Relaxed point defects in YCuOS (P4/nmm)

Each is one defect in a periodic cell, named by the atoms that it adds and removes. Nearby atoms may have rearranged, and its site needn't be the most stable one. Unless it was free, the lattice is the bulk crystal's, which may come from another functional.

Y in place of one Cu atom (Cu15O16S16Y17, charge +1, atomic moments summing to 0.7 μB), loosely relaxed in r2SCAN:
64
Lattice="-7.6178 -7.6178 0 7.6178 -7.6178 0 0 -7.6178 8.3499" pbc="T T T"
O -2.848 -12.365 0.011
O -0.953 -10.462 0.001
O -4.761 -10.428 0.034
O -6.654 -8.558 0.007
O -2.866 -8.557 0.002
O 0.939 -4.746 0.014
O -0.955 -2.849 0.016
Y 0.927 -14.248 1.063
Y -2.842 -10.463 1.141
Y 0.957 -10.459 1.121
Y 4.744 -10.463 1.131
Y 0.975 -6.669 1.125
Y 4.735 -6.668 1.13
Y -2.832 -6.635 1.052
Y 0.939 -2.846 1.145
S 2.812 -12.255 2.483
S -0.952 -16.184 2.668
S -0.961 -12.361 2.699
S -4.776 -12.339 2.709
S -0.941 -8.573 2.664
S 2.852 -8.524 2.669
S -0.991 -4.75 2.712
S -4.751 -8.586 2.751
Cu -0.893 -18.024 4.117
Cu 0.899 -16.248 4.139
Cu -1.106 -14.325 4.06
Cu -0.996 -10.406 4.128
Cu -2.785 -8.643 4.142
Cu 1.041 -8.601 4.13
Cu 4.664 -8.612 4.109
Cu -0.833 -6.711 4.064
Cu 2.857 -6.664 4.149
Y 2.881 -14.041 4.228
Cu -2.88 -12.378 4.16
Cu -4.762 -10.514 4.232
Cu 0.948 -4.768 4.167
Cu 0.556 -12.311 4.432
Cu 5.174 -12.303 4.509
Cu 2.875 -11.154 4.528
S 0.951 -18.09 5.622
S 0.759 -14.372 5.63
S -2.87 -14.274 5.608
S -2.847 -10.478 5.626
S 0.924 -10.387 5.627
S 4.808 -10.358 5.636
S 0.965 -6.663 5.607
S 4.979 -14.402 5.661
Y -0.942 -19.979 7.229
Y -4.762 -16.173 7.193
Y -0.971 -16.189 7.213
Y 2.859 -16.231 7.242
Y -4.762 -12.379 7.168
Y -0.965 -12.353 7.225
Y -0.933 -8.578 7.229
Y 2.855 -12.316 7.291
O 0.95 -19.979 8.296
O 2.855 -18.092 8.31
O 0.951 -16.181 8.331
O 4.761 -16.186 8.346
O -4.763 -14.272 8.313
O -0.941 -14.269 8.335
O 2.856 -14.279 8.295
O 6.653 -14.273 8.345
O -2.86 -12.36 8.306

Cu in place of one O atom (Cu17O15S16Y16, charge +1), relaxed in r2SCAN:
64
Lattice="-7.6178 -7.6178 0 7.6178 -7.6178 0 0 -7.6178 8.3499" pbc="T T T"
O -2.836 -12.401 0.026
O 1.016 -12.434 0.001
O 2.871 -10.393 0.028
O 0.94 -8.556 0.015
O 4.779 -8.545 0.021
O -0.996 -6.663 0.001
O 0.939 -4.77 0.017
O 2.875 -2.937 0.033
O -0.937 -14.285 0.086
O 2.843 -6.663 0.072
Y -2.954 -6.657 1.031
Y 0.966 -10.486 1.133
Y 0.967 -2.835 1.131
Y -2.833 -10.49 1.159
Y 4.783 -10.451 1.153
Y 0.9 -6.66 1.171
Y 4.751 -6.663 1.196
Y 0.803 -14.276 1.446
S -0.941 -16.187 2.75
S 2.834 -12.43 2.676
S -0.966 -8.589 2.707
S 2.868 -8.578 2.746
S -4.775 -8.519 2.683
S -0.981 -4.735 2.7
S -4.759 -12.356 2.75
S -0.949 -12.375 2.756
Cu -1.097 -6.662 4.03
Cu 4.708 -12.422 4.121
Cu -0.922 -10.461 4.148
Cu 2.861 -10.52 4.101
Cu 6.678 -10.48 4.15
Cu -4.757 -10.421 4.132
Cu 0.929 -4.725 4.15
Cu -2.871 -16.204 4.219
Cu 0.958 -16.18 4.215
Cu -0.987 -14.288 4.24
Cu 2.846 -14.291 4.218
Cu -2.869 -12.375 4.212
Cu 0.963 -12.403 4.199
Cu 0.952 -8.618 4.158
Cu -2.896 -8.54 4.15
Cu 2.856 -6.655 4.164
S 0.853 -6.671 5.509
S 0.968 -18.072 5.621
S -2.854 -14.296 5.628
S 0.982 -10.516 5.621
S 4.791 -10.544 5.593
S -2.812 -10.425 5.595
S 0.957 -14.288 5.655
S 4.75 -14.284 5.655
Y -4.645 -16.505 7.028
Y -4.655 -12.056 7.015
Y -0.927 -20.029 7.247
Y -0.941 -16.19 7.219
Y 2.864 -16.119 7.238
Y -0.941 -12.375 7.216
Y 2.866 -12.445 7.238
Y -0.926 -8.539 7.242
Cu -5.695 -14.282 7.527
O -0.937 -18.108 8.348
O -2.899 -16.207 8.313
O -6.593 -16.131 8.337
O -2.9 -12.356 8.307
O -0.937 -10.452 8.348

Cu in place of one O atom (Cu17O15S16Y16, charge +3), loosely relaxed in r2SCAN:
64
Lattice="-7.6178 -7.6178 0 7.6178 -7.6178 0 0 -7.6178 8.3499" pbc="T T T"
O -2.847 -12.371 0.016
O -0.929 -10.493 0.017
O 0.96 -8.58 0.045
O 4.771 -8.577 0.016
O -2.957 -8.452 0.009
O 2.868 -6.664 0.037
O -2.963 -4.88 0.009
O 0.96 -4.751 0.049
O -0.93 -2.839 0.022
O -0.923 -6.665 0.071
Y 1.001 -10.507 1.119
Y 4.771 -6.663 1.141
Y 0.998 -2.821 1.125
Y -2.863 -10.454 1.154
Y 4.75 -10.492 1.153
Y 0.997 -6.663 1.192
Y -2.704 -6.663 1.302
Y 0.78 -14.28 1.567
S 2.832 -12.454 2.714
S -4.704 -12.29 2.694
S -0.992 -8.601 2.716
S 2.913 -8.649 2.697
S -4.784 -8.488 2.717
S -0.983 -4.723 2.718
S -0.945 -16.169 2.762
S -0.944 -12.389 2.756
Cu -4.579 -14.271 3.965
Cu 0.974 -8.741 4.042
Cu -6.632 -12.224 4.065
Cu -1.089 -6.665 4.108
Cu -0.947 -18.078 4.169
Cu -2.842 -16.19 4.211
Cu -2.835 -12.374 4.2
Cu 0.964 -12.382 4.238
Cu 4.722 -12.392 4.157
Cu -0.943 -10.487 4.166
Cu 2.868 -10.534 4.158
Cu -4.747 -10.412 4.158
Cu -2.891 -8.558 4.183
Cu 0.963 -16.192 4.253
Cu -0.984 -14.286 4.272
Cu 2.847 -14.286 4.302
S 1.007 -6.676 5.183
S 0.957 -18.095 5.647
S -2.828 -10.453 5.621
S 0.957 -10.48 5.647
S 4.779 -10.505 5.621
S -2.914 -14.282 5.672
S 0.922 -14.283 5.686
S 4.775 -14.282 5.671
Y -4.663 -16.407 7.02
Y -4.664 -12.165 7.014
Y -1.025 -19.954 7.206
Y 2.848 -16.145 7.227
Y 2.846 -12.421 7.23
Y -1.022 -8.616 7.209
Y -0.932 -16.164 7.265
Cu -6.543 -14.285 7.273
Y -0.934 -12.404 7.266
O -0.898 -21.898 8.345
O 1.159 -20.225 8.343
O 2.871 -18.081 8.314
O -6.473 -15.967 8.346
O 2.869 -10.483 8.323

Cu in place of one O atom (Cu17O15S16Y16, charge -1), loosely relaxed in r2SCAN:
64
Lattice="-7.6178 -7.6178 0 7.6178 -7.6178 0 0 -7.6178 8.3499" pbc="T T T"
O 2.814 -10.426 0.02
O 0.899 -8.601 0.029
O 0.902 -4.77 0.014
O -0.979 -14.31 0.129
O 0.988 -12.474 0.122
O -6.618 -8.511 0.062
O 2.805 -6.687 0.051
Y -2.973 -6.68 1.047
Y -2.91 -10.527 1.078
Y 4.743 -10.465 1.124
Y 0.836 -6.69 1.125
Y 0.928 -2.848 1.146
Y 0.917 -10.519 1.161
Y 4.702 -6.686 1.18
Y 0.689 -14.301 1.588
S -1.336 -8.775 2.49
S -1.164 -4.597 2.618
S 2.785 -12.424 2.735
S -4.852 -8.526 2.704
S -0.98 -16.211 2.796
S -1.001 -12.383 2.778
S -4.738 -12.255 2.755
S 2.957 -8.65 2.759
Cu -1.012 -6.767 3.634
Cu 0.962 -5.423 3.762
Cu 1.106 -7.846 3.854
Cu -4.418 -14.189 4.093
Cu 2.884 -10.546 4.139
Cu -0.848 -18.257 4.243
Cu 0.933 -16.218 4.223
Cu 2.856 -14.308 4.215
Cu 4.747 -12.511 4.162
Cu 0.892 -12.301 4.162
Cu -2.8 -12.223 4.207
Cu -4.751 -10.368 4.192
Cu -0.481 -9.815 4.193
Cu -2.863 -8.524 4.242
Cu -2.807 -16.275 4.269
Cu -0.977 -14.246 4.275
S 0.968 -14.286 5.649
S 4.806 -14.299 5.644
S 4.758 -10.564 5.628
S -2.839 -10.427 5.639
S 0.948 -18.073 5.654
S -2.809 -14.299 5.668
S 0.948 -10.521 5.672
S -6.42 -14.22 5.931
Y -4.728 -16.452 7.006
Y -4.697 -12.094 6.99
Y -0.975 -16.241 7.206
Y 2.817 -16.161 7.228
Y 2.824 -12.466 7.214
Y -0.976 -12.367 7.211
Y -0.913 -8.516 7.249
Y -0.889 -20.092 7.254
Cu -5.455 -14.26 7.972
O -2.94 -16.241 8.244
O -0.958 -18.169 8.314
O 4.745 -16.17 8.337
O -1.035 -14.302 8.294
O 4.747 -12.451 8.326
O -2.918 -12.359 8.286
O 2.802 -10.561 8.321
O -0.953 -10.433 8.333

Cu in place of one O atom (Cu17O15S16Y16, charge +2, atomic moments summing to 0.7 μB), loosely relaxed in r2SCAN:
64
Lattice="-7.6178 -7.6178 0 7.6178 -7.6178 0 0 -7.6178 8.3499" pbc="T T T"
O -2.841 -12.386 0.022
O -0.925 -10.498 0.005
O 0.961 -8.574 0.031
O 4.777 -8.561 0.017
O -0.944 -6.663 0.038
O 2.857 -6.663 0.045
O 0.961 -4.754 0.035
O -0.925 -2.829 0.008
O -0.927 -14.283 0.072
Y 0.993 -10.503 1.121
Y 0.993 -2.821 1.123
Y -2.843 -10.475 1.155
Y 4.773 -10.468 1.15
Y -2.799 -6.662 1.184
Y 0.961 -6.662 1.177
Y 4.753 -6.664 1.174
Y 0.801 -14.279 1.51
S 2.831 -12.442 2.692
S -4.729 -12.323 2.713
S -0.993 -8.599 2.703
S 2.893 -8.618 2.712
S -4.783 -8.505 2.7
S -0.995 -4.724 2.702
S -0.94 -16.179 2.762
S -0.945 -12.38 2.761
Cu -1.143 -6.663 4.044
Cu 4.706 -12.397 4.148
Cu -6.667 -12.266 4.083
Cu 2.863 -10.526 4.136
Cu 0.961 -8.694 4.08
Cu 2.936 -6.657 4.059
Cu -0.95 -18.084 4.177
Cu -2.863 -16.193 4.213
Cu 0.961 -16.191 4.248
Cu -2.857 -12.376 4.2
Cu 0.964 -12.386 4.224
Cu -0.936 -10.474 4.171
Cu -4.754 -10.423 4.152
Cu -2.9 -8.56 4.177
Cu -0.988 -14.287 4.263
Cu 2.844 -14.29 4.257
S 0.88 -6.672 5.294
S 0.97 -18.095 5.64
S -2.887 -14.289 5.649
S -2.822 -10.451 5.615
S 0.975 -10.488 5.638
S 4.782 -10.515 5.614
S 0.938 -14.283 5.669
S 4.757 -14.284 5.668
Y -4.629 -16.406 7.047
Y -4.636 -12.161 7.04
Y -0.97 -20.008 7.235
Y -0.923 -16.177 7.245
Y 2.865 -16.141 7.231
Y -0.923 -12.387 7.246
Y 2.865 -12.422 7.233
Y -0.966 -8.559 7.232
Cu -6.172 -14.285 7.36
O 1.059 -20.134 8.335
O 2.878 -18.063 8.339
O -6.558 -16.051 8.333
O -2.904 -16.139 8.346
O -2.906 -12.427 8.346
O 2.879 -10.501 8.347

Cu in place of one S atom (Cu17O16S15Y16, charge +1), relaxed in r2SCAN:
64
Lattice="-7.6178 -7.6178 0 7.6178 -7.6178 0 0 -7.6178 8.3499" pbc="T T T"
O -0.953 -14.282 0.022
O -2.846 -12.372 0.027
O 0.952 -12.378 0.035
O -4.751 -10.469 0.038
O -0.954 -10.481 0.029
O 2.859 -10.48 0.029
O -6.665 -8.576 0.019
O -2.863 -8.575 0.035
O 4.769 -8.574 0.036
O -4.759 -6.664 0.02
O -2.868 -4.754 0.029
O -0.961 -2.85 0.038
Y 0.952 -10.447 1.139
Y -2.837 -6.661 1.137
Y 0.952 -6.662 1.091
Y 4.741 -6.661 1.138
Y 0.952 -2.876 1.137
Y 0.953 -14.289 1.163
Y -2.851 -10.476 1.176
Y 4.757 -10.475 1.177
S -4.774 -12.397 2.719
S -0.938 -8.555 2.72
S 2.844 -8.556 2.722
S -0.938 -4.78 2.717
S -0.926 -16.169 2.78
S -0.954 -12.397 2.783
S 2.858 -12.4 2.783
S -4.786 -8.549 2.78
Cu 0.953 -12.332 4.138
Cu 0.953 -16.21 4.185
Cu -4.768 -14.281 4.228
Cu -0.989 -14.289 4.185
Cu 2.89 -14.29 4.189
Cu -6.666 -12.381 4.197
Cu -2.901 -12.366 4.19
Cu 4.807 -12.369 4.184
Cu -4.761 -10.511 4.151
Cu 6.667 -10.512 4.152
Cu -0.962 -10.44 4.175
Cu 2.867 -10.444 4.171
Cu -2.822 -8.589 4.159
Cu 0.953 -8.58 4.195
Cu 4.73 -8.59 4.163
Cu -0.946 -6.664 4.226
S 0.953 -18.081 5.635
S -2.838 -14.293 5.626
Cu 0.95 -14.262 5.578
S 4.744 -14.292 5.626
S -2.859 -10.472 5.64
S 0.954 -10.506 5.639
S 4.764 -10.474 5.639
S 0.952 -6.675 5.644
Y -0.944 -19.997 7.237
Y -4.762 -16.187 7.241
Y -0.999 -16.229 7.213
Y 2.904 -16.229 7.214
Y -4.769 -12.379 7.238
Y -0.996 -12.331 7.213
Y 2.899 -12.332 7.212
Y -0.95 -8.568 7.241
O 0.952 -16.178 8.288
O -0.947 -14.279 8.287
O 2.852 -14.279 8.288
O 0.952 -12.385 8.286

Cu in place of one S atom (Cu17O16S15Y16, charge -1), relaxed in r2SCAN:
64
Lattice="-7.6178 -7.6178 0 7.6178 -7.6178 0 0 -7.6178 8.3499" pbc="T T T"
O 2.85 -10.495 0.048
O -2.873 -4.761 0.041
O -0.944 -14.275 0.073
O 0.946 -12.397 0.078
O -6.664 -8.554 0.072
O 4.773 -8.567 0.052
O -4.772 -6.67 0.068
O -0.953 -2.835 0.054
Y -2.857 -10.473 1.081
Y 0.92 -10.462 1.138
Y -2.831 -6.685 1.12
Y 0.948 -6.66 1.069
Y 4.733 -6.634 1.125
Y 0.975 -2.865 1.139
Y 0.951 -14.285 1.25
Y 4.758 -10.477 1.165
S -4.802 -12.439 2.66
S -1.083 -12.225 2.665
S -4.657 -8.701 2.674
S 2.876 -8.588 2.701
S -0.916 -8.507 2.659
S -0.975 -4.739 2.694
S -0.808 -16.038 2.931
S 2.732 -12.521 2.92
Cu -0.903 -18.048 4.135
Cu -4.733 -10.578 4.132
Cu 2.809 -10.524 4.13
Cu 4.778 -8.559 4.133
Cu 0.968 -8.536 4.1
Cu -0.905 -6.654 4.148
Cu 2.823 -6.687 4.149
Cu 0.939 -4.817 4.101
Cu -2.93 -12.363 4.182
Cu 4.764 -12.398 4.15
Cu -0.976 -10.391 4.154
Cu -2.78 -8.604 4.167
Cu 2.967 -14.523 4.368
Cu -1.042 -14.038 4.353
Cu 1.247 -16.302 4.482
Cu 0.698 -12.267 4.451
S 0.961 -18.29 5.644
S -2.984 -14.277 5.643
Cu 0.955 -14.279 5.57
S 4.9 -14.298 5.641
S 4.752 -10.473 5.576
S -2.863 -10.473 5.651
S 0.932 -10.286 5.653
S 0.954 -6.67 5.665
Y -0.947 -16.198 7.138
Y 2.847 -12.367 7.139
Y -0.925 -20.025 7.217
Y -4.787 -16.162 7.22
Y 2.875 -16.216 7.189
Y -0.973 -12.342 7.179
Y -4.785 -12.397 7.26
Y -0.936 -8.55 7.266
O -0.946 -18.087 8.288
O -2.844 -16.182 8.296
O 0.949 -16.194 8.305
O -0.942 -14.281 8.269
O 2.845 -14.278 8.281
O 0.95 -12.371 8.294
O 4.749 -12.383 8.29
O 2.848 -10.48 8.302

Cu in place of one S atom (Cu17O16S15Y16, charge -3), loosely relaxed in r2SCAN:
64
Lattice="-7.6178 -7.6178 0 7.6178 -7.6178 0 0 -7.6178 8.3499" pbc="T T T"
O 0.951 -12.398 0.012
O -4.757 -6.668 0.003
O 6.661 -6.668 0.003
O 0.952 -8.625 0.148
O -0.96 -6.679 0.082
O 2.866 -6.678 0.097
O 0.952 -4.724 0.145
Y 0.948 -14.294 1.123
Y -2.867 -10.477 1.096
Y 4.77 -10.476 1.095
Y 0.949 -10.533 1.186
Y -2.866 -6.67 1.155
Y 0.95 -6.675 1.17
Y 4.771 -6.669 1.157
Y 0.949 -2.803 1.173
S -1.087 -16.304 2.654
S -4.737 -12.386 2.733
S -1.098 -12.266 2.654
S 2.991 -12.281 2.678
S -4.637 -8.672 2.675
S 2.892 -8.554 2.737
S -0.984 -8.55 2.732
S -0.973 -4.772 2.727
Cu -0.297 -14.236 3.734
Cu 2.139 -14.241 3.708
Cu 0.955 -8.481 4.02
Cu 0.955 -4.823 4.052
Cu -0.936 -18.064 4.188
Cu -2.833 -16.172 4.243
Cu -4.72 -14.274 4.213
Cu -2.837 -12.399 4.248
Cu 4.768 -12.391 4.244
Cu -0.94 -10.506 4.181
Cu 2.852 -10.507 4.189
Cu -4.77 -10.448 4.19
Cu -2.859 -8.56 4.244
Cu -0.974 -6.657 4.218
Cu 0.948 -16.274 4.6
Cu 0.948 -12.264 4.719
S 0.952 -18.326 5.629
S -2.8 -14.29 5.628
S 4.732 -14.288 5.629
S 0.95 -10.193 5.604
S 0.964 -6.654 5.636
S -2.865 -10.48 5.657
S 4.771 -10.477 5.657
Cu 0.961 -14.298 5.813
Y -0.967 -20.007 7.205
Y -4.75 -16.184 7.197
Y -0.867 -16.166 7.223
Y 2.772 -16.16 7.227
Y -4.751 -12.387 7.209
Y -0.872 -12.425 7.231
Y 2.776 -12.432 7.235
Y -0.968 -8.564 7.194
O -0.939 -18.106 8.336
O 2.841 -18.107 8.342
O -6.667 -16.175 8.346
O -2.847 -16.183 8.319
O 4.75 -16.183 8.317
O -2.843 -12.399 8.321
O 4.746 -12.398 8.319
O -0.93 -10.467 8.316
O 2.833 -10.466 8.32

Cu in place of one S atom (Cu17O16S15Y16, charge -2, atomic moments summing to 0.6 μB), relaxed in r2SCAN:
64
Lattice="-7.6178 -7.6178 0 7.6178 -7.6178 0 0 -7.6178 8.3499" pbc="T T T"
O 2.846 -10.49 0.004
O 4.773 -8.565 0.023
O -2.871 -4.766 0.002
O -0.951 -2.843 0.026
O -0.932 -14.281 0.065
O 0.947 -12.403 0.069
O -6.665 -8.551 0.066
O -4.784 -6.67 0.06
Y -2.851 -10.476 1.083
Y 0.935 -10.473 1.136
Y 4.749 -10.483 1.14
Y -2.852 -6.671 1.127
Y 0.949 -6.66 1.085
Y 4.753 -6.647 1.129
Y 0.965 -2.862 1.133
Y 0.952 -14.284 1.262
S -4.777 -12.409 2.655
S -1.036 -12.269 2.676
S -4.697 -8.642 2.69
S 2.865 -8.577 2.684
S -0.933 -8.533 2.659
S -0.958 -4.74 2.679
S -0.899 -16.096 2.825
S 2.852 -12.407 2.763
Cu -0.896 -18.041 4.128
Cu -2.84 -16.17 4.15
Cu -4.732 -10.537 4.126
Cu 2.797 -10.532 4.147
Cu 0.96 -8.528 4.079
Cu -0.901 -6.653 4.098
Cu 2.81 -6.679 4.103
Cu 0.951 -4.826 4.071
Cu -2.883 -12.375 4.171
Cu 4.738 -12.414 4.172
Cu -0.965 -10.427 4.152
Cu -2.825 -8.579 4.153
Cu 2.927 -14.431 4.508
Cu -1.035 -14.139 4.466
Cu 0.752 -12.306 4.547
Cu 1.207 -16.288 4.582
S 0.956 -18.331 5.628
S -3.054 -14.278 5.643
S 4.963 -14.292 5.639
S -2.857 -10.47 5.631
S 4.76 -10.472 5.577
S 0.944 -10.258 5.638
Cu 0.933 -14.292 5.68
S 0.951 -6.672 5.659
Y -0.943 -16.182 7.142
Y 2.844 -12.381 7.132
Y -0.926 -20.024 7.217
Y -4.785 -16.164 7.22
Y 2.864 -16.199 7.185
Y -4.79 -12.403 7.238
Y -0.966 -12.363 7.169
Y -0.934 -8.551 7.248
O -0.942 -18.093 8.296
O -2.855 -16.18 8.311
O 0.95 -16.192 8.327
O -0.951 -14.279 8.303
O 2.851 -14.278 8.302
O 0.95 -12.376 8.299
O 4.757 -12.388 8.299
O 2.848 -10.477 8.312

Cu in place of one S atom (Cu17O16S15Y16, charge -4, atomic moments summing to 0.6 μB), loosely relaxed in r2SCAN:
64
Lattice="-7.6178 -7.6178 0 7.6178 -7.6178 0 0 -7.6178 8.3499" pbc="T T T"
O -0.938 -14.291 0.033
O 0.951 -12.412 0.036
O -6.666 -8.551 0.012
O -4.776 -6.673 0.034
O 0.952 -8.624 0.136
O -0.974 -6.68 0.105
O 2.878 -6.68 0.106
O 0.952 -4.726 0.132
Y -2.865 -10.479 1.067
Y 4.768 -10.479 1.066
Y 0.951 -14.299 1.198
Y 0.952 -10.53 1.175
Y -2.879 -6.673 1.163
Y 0.952 -6.675 1.153
Y 4.781 -6.672 1.162
Y 0.951 -2.811 1.163
S -1.108 -16.304 2.624
S -1.113 -12.278 2.638
S 3.016 -12.279 2.645
S -4.607 -8.684 2.628
S -4.744 -12.375 2.721
S -0.978 -8.569 2.724
S 2.885 -8.569 2.724
S -0.968 -4.758 2.718
Cu -0.304 -14.226 3.846
Cu 2.199 -14.229 3.842
Cu 0.955 -8.472 4.01
Cu 0.954 -4.813 4.039
Cu -0.952 -6.655 4.147
Cu 2.863 -6.656 4.144
Cu -0.93 -18.04 4.182
Cu -2.802 -16.139 4.248
Cu 4.734 -12.423 4.249
Cu -0.946 -10.523 4.18
Cu 2.854 -10.522 4.184
Cu -4.781 -10.422 4.183
Cu -2.898 -8.528 4.246
Cu -2.818 -12.428 4.251
Cu 0.952 -16.263 4.682
Cu 0.951 -12.257 4.781
S 0.953 -18.336 5.63
S -2.868 -10.483 5.633
S 4.773 -10.48 5.633
S 0.951 -10.171 5.597
S 0.953 -6.647 5.647
S -2.953 -14.291 5.658
S 4.861 -14.29 5.655
Cu 0.952 -14.288 5.857
Y -0.953 -20.02 7.21
Y -4.758 -16.174 7.197
Y -0.874 -16.137 7.206
Y 2.777 -16.136 7.205
Y -0.879 -12.454 7.214
Y 2.782 -12.455 7.215
Y -4.762 -12.402 7.211
Y -0.957 -8.556 7.196
O -0.931 -18.104 8.316
O 2.835 -18.103 8.316
O -2.851 -16.18 8.302
O 4.754 -16.179 8.3
O -2.851 -12.407 8.308
O 4.754 -12.407 8.306
O -0.928 -10.475 8.299
O 2.832 -10.475 8.299

Cu in place of one Y atom (Cu17O16S16Y15, charge -2), relaxed in r2SCAN:
64
Lattice="-7.6178 -7.6178 0 7.6178 -7.6178 0 0 -7.6178 8.3499" pbc="T T T"
O -2.867 -12.366 0.027
O -4.748 -10.481 0.026
O -0.965 -10.463 0.026
O 2.869 -10.463 0.027
O -2.847 -8.583 0.029
O 0.953 -8.574 0.039
O 4.752 -8.582 0.03
O -0.955 -6.663 0.037
O 2.861 -6.663 0.036
O 0.953 -4.758 0.037
O -2.846 -4.748 0.026
O -0.964 -2.863 0.025
Cu 0.953 -14.285 0.588
Y -2.856 -10.472 1.178
Y 0.952 -10.548 1.155
Y 4.762 -10.472 1.177
Y -2.931 -6.663 1.152
Y 0.953 -6.663 1.174
Y 4.836 -6.663 1.154
Y 0.953 -2.781 1.153
S -0.99 -16.222 2.727
S -0.99 -12.334 2.72
S 2.892 -12.336 2.722
S -4.724 -8.607 2.729
S -4.772 -12.379 2.756
S -0.946 -8.553 2.753
S 2.849 -8.552 2.754
S -0.943 -4.763 2.756
Cu 0.951 -16.163 4.12
Cu -0.925 -14.277 4.08
Cu 2.831 -14.279 4.081
Cu 0.951 -12.407 4.109
Cu -4.733 -14.277 4.199
Cu -6.667 -12.354 4.234
Cu -2.849 -12.371 4.191
Cu 4.753 -12.369 4.191
Cu -4.743 -10.469 4.178
Cu -0.965 -10.475 4.163
Cu 2.872 -10.474 4.158
Cu 6.649 -10.467 4.176
Cu -2.862 -8.591 4.194
Cu 0.951 -8.604 4.214
Cu 4.767 -8.59 4.192
Cu -0.98 -6.66 4.2
S 0.952 -18.044 5.626
S -2.808 -14.287 5.623
S 0.953 -14.282 5.626
S 4.714 -14.286 5.623
S 0.955 -10.524 5.622
S 0.953 -6.672 5.611
S -2.852 -10.479 5.676
S 4.757 -10.478 5.675
Y -0.952 -19.996 7.227
Y -4.759 -16.189 7.226
Y -0.949 -16.186 7.25
Y -4.759 -12.377 7.225
Y -0.948 -12.382 7.248
Y 2.855 -12.381 7.248
Y -0.953 -8.571 7.227
Y 2.856 -16.187 7.251
O 0.952 -19.923 8.272
O -4.683 -14.281 8.264
O 6.588 -14.281 8.267
O 0.953 -8.642 8.27

Cu in place of one Y atom (Cu17O16S16Y15, charge -1, atomic moments summing to 1 μB), relaxed in r2SCAN:
64
Lattice="-7.6178 -7.6178 0 7.6178 -7.6178 0 0 -7.6178 8.3499" pbc="T T T"
O -2.856 -12.378 0.027
O -4.76 -10.473 0.025
O -0.953 -10.473 0.025
O 2.859 -10.473 0.025
O -2.857 -8.57 0.028
O 4.762 -8.57 0.028
O -2.856 -4.761 0.027
O -0.952 -2.855 0.025
O 0.953 -8.58 0.064
O -0.962 -6.665 0.061
O 2.868 -6.665 0.062
O 0.953 -4.75 0.063
Cu 0.952 -14.281 0.244
Y 0.953 -10.554 1.161
Y -2.856 -10.472 1.182
Y 4.762 -10.473 1.181
Y -2.935 -6.664 1.161
Y 0.953 -6.663 1.194
Y 4.842 -6.663 1.161
Y 0.953 -2.775 1.161
S -0.986 -16.217 2.744
S -0.985 -12.337 2.744
S 2.887 -12.34 2.743
S -4.727 -8.603 2.745
S -0.954 -8.563 2.75
S 2.859 -8.565 2.749
S -4.761 -12.372 2.751
S -0.953 -4.753 2.751
Cu 0.952 -16.171 4.141
Cu -0.932 -14.28 4.119
Cu 2.839 -14.284 4.117
Cu 0.953 -12.396 4.141
Cu -2.85 -16.204 4.19
Cu -4.728 -14.28 4.189
Cu -2.849 -12.369 4.192
Cu 4.752 -12.368 4.192
Cu -6.667 -12.347 4.207
Cu -4.747 -10.472 4.185
Cu -0.967 -10.473 4.181
Cu 2.871 -10.474 4.178
Cu 6.65 -10.468 4.186
Cu -2.863 -8.586 4.192
Cu 0.952 -8.604 4.194
Cu -0.985 -6.659 4.193
S 0.952 -18.061 5.645
S -2.826 -14.286 5.643
S 0.952 -14.282 5.644
S 4.731 -14.285 5.644
S 0.953 -10.503 5.643
S 0.953 -6.669 5.585
S -2.855 -10.477 5.686
S 4.759 -10.476 5.686
Y -0.988 -19.963 7.188
Y -4.726 -16.224 7.189
Y -4.725 -12.345 7.188
Y -0.986 -8.606 7.189
Y -0.938 -16.176 7.262
Y 2.845 -16.175 7.262
Y -0.938 -12.393 7.262
Y 2.845 -12.394 7.262
O 0.952 -19.993 8.27
O -4.759 -14.283 8.273
O 6.664 -14.283 8.271
O 0.953 -8.57 8.276
